Relaxed point defects in CdHg3Te4 (P-43m)

Each is one defect in a periodic cell, named by the atoms that it adds and removes. Nearby atoms may have rearranged, and its site needn't be the most stable one. Unless it was free, the lattice is the bulk crystal's, which may come from another functional.

Cd in place of one Te atom (Cd7Hg18Te23, charge -2), loosely relaxed in r2SCAN+rVV10:
48
Lattice="6.5249 -6.5249 6.5249 6.5249 -6.5249 -6.5249 6.5249 13.0498 0" pbc="T T T"
Cd 12.982 6.548 -6.136
Cd 8.792 -5.022 -5.044
Te 11.674 -1.251 -4.729
Te 11.319 4.797 -4.739
Hg 6.201 -4.105 -4.554
Hg 9.195 -7.247 -3.722
Hg 6.471 3.067 -3.275
Hg 12.901 -3.329 -3.209
Hg 13.001 3.106 -3.182
Hg 9.651 -0.114 -3.071
Hg 9.837 6.532 -2.975
Te 11.163 -5.011 -1.855
Te 7.897 -1.869 -1.88
Te 5.057 -4.747 -1.715
Te 14.643 -1.606 -1.607
Te 8.072 4.88 -1.584
Te 11.492 -11.421 -1.532
Te 11.339 1.586 -1.493
Te 1.634 -1.438 -1.437
Te 4.875 1.836 -1.357
Te 14.54 4.73 -1.408
Hg 9.807 -3.105 -0.249
Cd 12.887 -6.38 -0.107
Cd 6.624 -0.048 -0.137
Hg 16.299 -3.277 -0.043
Hg 3.532 -3.067 -0.049
Cd 6.674 6.768 -0.024
Hg 9.93 -9.695 0.121
Cd 6.534 -6.358 0.053
Cd 13.116 0.064 0.122
Hg 9.836 3.409 0.079
Hg 3.078 3.799 0.553
Te 8.351 -4.865 1.623
Te 14.692 -4.943 1.602
Te 11.439 -1.673 1.606
Te 8.132 1.704 1.577
Te 8.325 8.346 1.626
Te 5.211 -1.693 1.735
Te 11.472 5.022 1.712
Te 11.466 -8.005 1.76
Te 14.794 1.656 1.76
Hg 9.785 0.046 3.117
Hg 13.192 3.403 3.325
Hg 9.758 6.61 3.343
Hg 6.799 -3.366 3.405
Hg 9.911 -6.332 3.477
Te 11.456 1.695 4.819
Te 8.209 -1.437 4.932

Cd in place of one Te atom (Cd7Hg18Te23, charge -4), relaxed in r2SCAN+rVV10:
48
Lattice="6.5249 -6.5249 6.5249 6.5249 -6.5249 -6.5249 6.5249 13.0498 0" pbc="T T T"
Cd 6.597 -6.432 -6.364
Te 11.401 -1.645 -4.897
Te 8.18 1.591 -4.888
Te 11.399 4.916 -4.799
Hg 8.711 -6.716 -4.422
Hg 6.709 -4.271 -4.223
Cd 9.578 -3.953 -4.082
Hg 9.763 -0.102 -3.159
Hg 6.52 3.153 -3.234
Hg 13.041 -3.144 -3.094
Hg 13.112 3.371 -3.069
Hg 9.838 6.609 -3.078
Te 11.364 -4.929 -1.672
Te 7.997 -1.708 -1.688
Te 11.468 -11.361 -1.61
Te 8.264 -8.005 -1.57
Te 5.018 -4.756 -1.636
Te 1.685 -1.594 -1.611
Te 11.409 1.646 -1.561
Te 8.115 4.937 -1.586
Te 14.773 -1.555 -1.539
Te 4.885 1.777 -1.466
Hg 2.045 2.106 -0.277
Hg 9.786 -3.182 -0.088
Hg 9.887 -9.622 0.033
Cd 6.52 -6.466 0.03
Cd 12.96 -6.538 0.002
Cd 6.523 -0.022 -0.004
Hg 16.394 -3.294 0.08
Hg 3.462 -3.158 0.06
Cd 13.054 0.017 0.077
Hg 9.802 3.347 0.052
Cd 6.501 6.597 0.084
Te 14.768 1.636 1.629
Te 8.101 1.738 1.644
Te 8.134 8.297 1.644
Te 8.226 -4.865 1.677
Te 11.418 -1.61 1.686
Te 11.436 4.95 1.711
Te 11.58 -8.228 1.796
Te 4.933 -1.499 1.818
Hg 9.988 -6.459 3.271
Hg 6.707 -3.094 3.294
Hg 9.667 0.043 3.256
Hg 13.198 3.299 3.277
Hg 9.786 6.699 3.28
Te 11.456 1.664 4.855
Te 8.309 -1.558 5.072

Cd in place of one Te atom (Cd7Hg18Te23, charge -1, atomic moments summing to 0.6 μB), loosely relaxed in r2SCAN+rVV10:
48
Lattice="6.5249 -6.5249 6.5249 6.5249 -6.5249 -6.5249 6.5249 13.0498 0" pbc="T T T"
Cd 8.671 -5.154 -5.107
Te 8.281 1.549 -4.85
Te 11.474 -1.473 -4.773
Te 11.282 4.874 -4.761
Hg 6.122 -4.288 -4.459
Hg 12.998 -3.311 -3.275
Hg 13.077 3.245 -3.281
Hg 9.899 -6.507 -3.177
Hg 9.713 -0.095 -2.942
Hg 9.825 6.598 -2.944
Te 7.906 -1.935 -1.932
Te 11.324 -11.265 -1.645
Te 8.08 -8.081 -1.615
Te 5.012 -4.666 -1.647
Te 14.633 -1.607 -1.598
Te 5.038 1.707 -1.556
Te 11.451 1.655 -1.552
Te 8.08 4.879 -1.58
Te 11.486 -4.866 -1.473
Te 1.555 -1.384 -1.413
Hg 9.686 -3.044 -0.128
Cd 6.689 -0.127 -0.124
Cd 6.482 -6.39 0.009
Hg 16.284 -3.267 -0.018
Hg 3.358 -3.087 0.005
Hg 9.821 3.338 0.042
Cd 6.548 6.606 0.049
Hg 9.751 -9.557 0.079
Cd 13.051 -6.582 0.132
Cd 13.104 0.076 0.122
Cd 19.25 0.112 0.134
Hg 3.314 3.391 0.12
Te 8.3 -4.915 1.606
Te 11.401 -1.606 1.633
Te 8.165 1.626 1.594
Te 8.238 8.244 1.596
Te 5.08 -1.62 1.689
Te 11.451 4.988 1.681
Te 11.441 -8.145 1.828
Te 14.777 1.687 1.752
Hg 13.09 -3.327 3.13
Hg 6.691 -3.343 3.243
Hg 9.785 0.053 3.286
Hg 13.148 3.389 3.321
Hg 9.743 6.556 3.312
Hg 9.853 -6.411 3.428
Te 8.167 -1.587 4.927
Te 11.47 1.694 4.892

Cd in place of one Te atom (Cd7Hg18Te23, charge -3, atomic moments summing to 0.6 μB), loosely relaxed in r2SCAN+rVV10:
48
Lattice="6.5249 -6.5249 6.5249 6.5249 -6.5249 -6.5249 6.5249 13.0498 0" pbc="T T T"
Te 11.437 4.91 -4.822
Hg 8.443 -6.781 -4.438
Cd 9.782 -4.2 -4.141
Hg 7.092 -3.718 -3.733
Hg 9.757 -0.12 -3.2
Hg 6.479 3.07 -3.167
Hg 13.089 -3.054 -3.066
Hg 9.846 6.595 -3.12
Hg 13.177 3.388 -3.049
Te 11.346 -4.867 -1.689
Te 5.08 -4.805 -1.682
Te 1.773 -1.699 -1.705
Te 11.422 1.641 -1.623
Te 8.128 4.903 -1.626
Te 8.362 -8.04 -1.543
Te 8.01 -1.532 -1.513
Te 14.818 -1.512 -1.532
Te 4.739 1.857 -1.374
Hg 1.732 2.179 -0.178
Cd 12.984 -6.57 -0.089
Cd 6.58 -6.514 0.011
Hg 9.781 -3.146 -0.027
Cd 13.042 0.024 0.042
Hg 9.797 3.296 0.013
Hg 9.91 -9.722 0.086
Hg 16.36 -3.314 0.116
Hg 3.544 -3.191 0.058
Cd 6.387 0.09 0.093
Cd 6.484 6.509 0.053
Te 14.641 -4.955 1.628
Te 14.735 1.623 1.644
Te 4.813 4.8 1.608
Te 8.098 8.285 1.577
Te 8.24 -4.886 1.679
Te 11.467 -1.614 1.701
Te 8.081 1.784 1.67
Te 11.421 4.94 1.659
Te 11.608 -8.206 1.763
Te 4.845 -1.474 1.871
Hg 6.718 -3.055 3.227
Hg 9.689 0.058 3.178
Hg 9.773 6.727 3.201
Hg 10.044 -6.426 3.314
Hg 13.083 3.264 3.256
Te 4.959 -4.847 4.866
Te 11.421 1.636 4.885
Te 8.345 -1.558 5.014
Cd 13.107 6.424 6.439

One Hg vacancy (Cd12Hg35Te48, charge -2), relaxed in r2SCAN+rVV10:
95
Lattice="6.5249 13.0498 6.5249 6.5249 6.5249 -13.0498 -6.5249 13.0498 -6.5249" pbc="T T T"
Te 1.383 21.404 -17.75
Hg 3.26 13.071 -16.308
Hg 0.003 16.38 -16.318
Te 4.908 14.662 -14.653
Te 1.637 18.004 -14.705
Te 4.821 21.202 -14.68
Te 4.86 27.692 -14.695
Hg 3.12 22.997 -13.196
Hg 3.219 16.338 -13.086
Cd -0.091 19.643 -13.129
Cd 6.483 19.588 -13.073
Cd 6.511 26.094 -13.051
Cd 6.439 12.963 -12.97
Hg 3.396 9.973 -12.929
Te 1.63 21.213 -11.485
Te 4.86 24.445 -11.461
Te 1.65 14.653 -11.419
Te 4.887 17.932 -11.422
Te -1.618 17.959 -11.439
Te 8.137 27.73 -11.425
Te 5.165 11.209 -11.201
Hg 3.39 12.933 -9.967
Hg 0.102 9.792 -9.789
Hg -3.253 13.053 -9.786
Hg 0.005 16.305 -9.795
Hg 6.517 16.255 -9.791
Hg 3.234 19.601 -9.823
Hg 9.81 19.609 -9.751
Hg 6.516 22.855 -9.797
Hg 3.276 26.108 -9.806
Hg 3.392 6.66 -9.635
Hg 9.649 12.92 -9.626
Te 5.155 8.354 -8.354
Te 7.877 11.206 -8.384
Te 1.7 11.435 -8.162
Te 4.888 14.621 -8.166
Te 8.148 17.935 -8.165
Te 1.627 17.952 -8.151
Te 4.9 21.196 -8.153
Te 1.625 24.463 -8.183
Te 4.911 27.732 -8.17
Te -1.643 14.689 -8.133
Te 11.426 21.218 -8.1
Te 8.176 24.456 -8.142
Hg 3.387 9.642 -6.667
Cd 0.015 13.021 -6.553
Cd 6.619 12.961 -6.615
Hg 3.278 16.273 -6.551
Hg 3.268 3.271 -6.532
Hg -3.252 9.79 -6.524
Hg 9.819 16.33 -6.508
Cd -0.038 19.552 -6.506
Cd 6.567 19.598 -6.499
Hg 3.266 22.853 -6.529
Cd 6.53 26.096 -6.534
Cd -6.428 13.122 -6.447
Hg -3.385 16.149 -6.416
Te 4.889 11.415 -4.955
Te 1.649 8.178 -4.946
Te -1.644 11.436 -4.885
Te 1.603 14.685 -4.896
Te 8.149 14.652 -4.937
Te -1.714 17.95 -4.902
Te 4.893 17.949 -4.906
Te 11.414 17.994 -4.895
Te 1.62 21.205 -4.901
Te 8.236 21.213 -4.904
Te 4.915 24.462 -4.885
Hg -3.366 13.176 -3.438
Hg 3.23 6.521 -3.27
Hg 0.002 9.777 -3.269
Hg 6.515 9.779 -3.334
Hg 3.277 13.034 -3.309
Hg -0.103 16.304 -3.28
Hg 6.549 16.313 -3.282
Hg 0.009 3.269 -3.202
Hg 3.261 19.579 -3.246
Hg -0.02 22.833 -3.245
Te 8.187 17.967 -1.662
Te 1.645 4.897 -1.59
Te 4.9 8.157 -1.647
Te 1.63 11.431 -1.635
Te 4.901 14.681 -1.643
Te 1.6 17.931 -1.65
Te 4.917 21.218 -1.642
Te 1.62 24.48 -1.617
Hg 3.232 9.755 0.009
Cd 6.532 13.041 -0.009
Hg 3.259 16.33 -0.005
Cd 6.534 19.565 -0.011
Te 1.63 8.103 1.631
Te 4.884 11.42 1.623
Te 1.623 14.673 1.617
Te 8.148 14.685 1.625
Te 4.905 17.945 1.634
